Relaxed surfaces of Ra2BaTiO5 (C2/m)

Miller indices refer to the conventional cell with roughly a = 5.8 Å, b = 5.7 Å, c = 19.2 Å, beta = 90.0°. A slab's termination, or an adsorbate's site, needn't be the most stable one. Unless it was free, the lattice is the bulk crystal's, which may come from another functional.

A (001) slab (4 Ba, 20 O, 8 Ra and 4 Ti atoms), relaxed in r2SCAN with the first 14 atoms held:
36
Lattice="4.0677 0 0 -0.0256 8.1353 0 0 0 32.2332" pbc="T T F"
O 1.959 0.024 12.839
O 4.037 2.108 12.839
Ti 0.059 3.996 12.835
O 1.947 4.091 12.839
O 4.025 6.176 12.839
Ti 0.046 8.064 12.835
Ba 2.044 2.018 14.741
Ba 2.031 6.085 14.741
O 4.016 0.052 14.784
O 4.003 4.119 14.784
O 2.031 2.03 17.555
Ra -0.009 4.064 17.555
O 2.018 6.098 17.555
Ra -0.022 8.132 17.555
Ra 0.006 0.004 8.005
Ra 4.044 4.072 8.005
O 1.996 2.167 8.096
O 1.992 6.234 8.096
O 4.034 0.036 10.831
Ra 2.035 2.029 10.844
O 4.02 4.104 10.831
Ra 2.023 6.096 10.844
O 0.049 4.003 20.322
O 0.036 8.07 20.322
Ba 2.022 2.036 20.362
Ba 2.009 6.104 20.362
Ti 4.012 0.053 22.288
O 0.033 1.951 22.288
O 2.101 4.025 22.288
Ti 3.999 4.12 22.288
O 0.021 6.018 22.288
O 2.088 8.092 22.288
O 0.048 4.004 24.215
O 0.035 8.072 24.215
Ra 2.017 2.04 24.275
Ra 2.005 6.108 24.275
